Relaxed structures: ScV3B8

In ScV3B8, every Sc atom was replaced by Zr or Hf. Each began in the structure of ScV3B8, and the atoms and the lattice relaxed within its symmetry.

ScV3B8 (P6/mmm), relaxed in r2SCAN+D3(BJ) (our DFT code):
{"group": "P6/mmm", "cell": {"a": 2.999, "c": 12.524}, "sites": [["B", "4h", "1/3", "2/3", 0.1413], ["B", "4h", "1/3", "2/3", 0.381], ["Sc", "1a", 0, 0, 0], ["V", "1b", 0, 0, 0.5], ["V", "2e", 0, 0, 0.2642]]}

ScV3B8 (P6/mmm), relaxed in TM (VASP):
{"group": "P6/mmm", "cell": {"a": 3.01, "c": 12.549}, "sites": [["B", "4h", "1/3", "2/3", 0.1413], ["B", "4h", "1/3", "2/3", 0.381], ["Sc", "1a", 0, 0, 0], ["V", "1b", 0, 0, 0.5], ["V", "2e", 0, 0, 0.264]]}

ZrV3B8 (P6/mmm), relaxed in PBEsol (our DFT code):
{"group": "P6/mmm", "cell": {"a": 3.026, "c": 12.477}, "sites": [["B", "4h", "1/3", "2/3", 0.1436], ["B", "4h", "1/3", "2/3", 0.3815], ["V", "1b", 0, 0, 0.5], ["V", "2e", 0, 0, 0.2634], ["Zr", "1a", 0, 0, 0]]}

ZrV3B8 (P6/mmm), relaxed in TM (VASP):
{"group": "P6/mmm", "cell": {"a": 3.029, "c": 12.536}, "sites": [["B", "4h", "1/3", "2/3", 0.1434], ["B", "4h", "1/3", "2/3", 0.3815], ["V", "1b", 0, 0, 0.5], ["V", "2e", 0, 0, 0.2637], ["Zr", "1a", 0, 0, 0]]}

HfV3B8 (P6/mmm), relaxed in PBEsol (our DFT code):
{"group": "P6/mmm", "cell": {"a": 3.021, "c": 12.402}, "sites": [["B", "4h", "1/3", "2/3", 0.1409], ["B", "4h", "1/3", "2/3", 0.3806], ["Hf", "1a", 0, 0, 0], ["V", "1b", 0, 0, 0.5], ["V", "2e", 0, 0, 0.2618]]}

HfV3B8 (P6/mmm), relaxed in r2SCAN+D3(BJ) (our DFT code):
{"group": "P6/mmm", "cell": {"a": 3.015, "c": 12.445}, "sites": [["B", "4h", "1/3", "2/3", 0.1409], ["B", "4h", "1/3", "2/3", 0.3807], ["Hf", "1a", 0, 0, 0], ["V", "1b", 0, 0, 0.5], ["V", "2e", 0, 0, 0.2621]]}

HfV3B8 (P6/mmm), relaxed in TM (VASP):
{"group": "P6/mmm", "cell": {"a": 3.024, "c": 12.452}, "sites": [["B", "4h", "1/3", "2/3", 0.1404], ["B", "4h", "1/3", "2/3", 0.3806], ["Hf", "1a", 0, 0, 0], ["V", "1b", 0, 0, 0.5], ["V", "2e", 0, 0, 0.262]]}
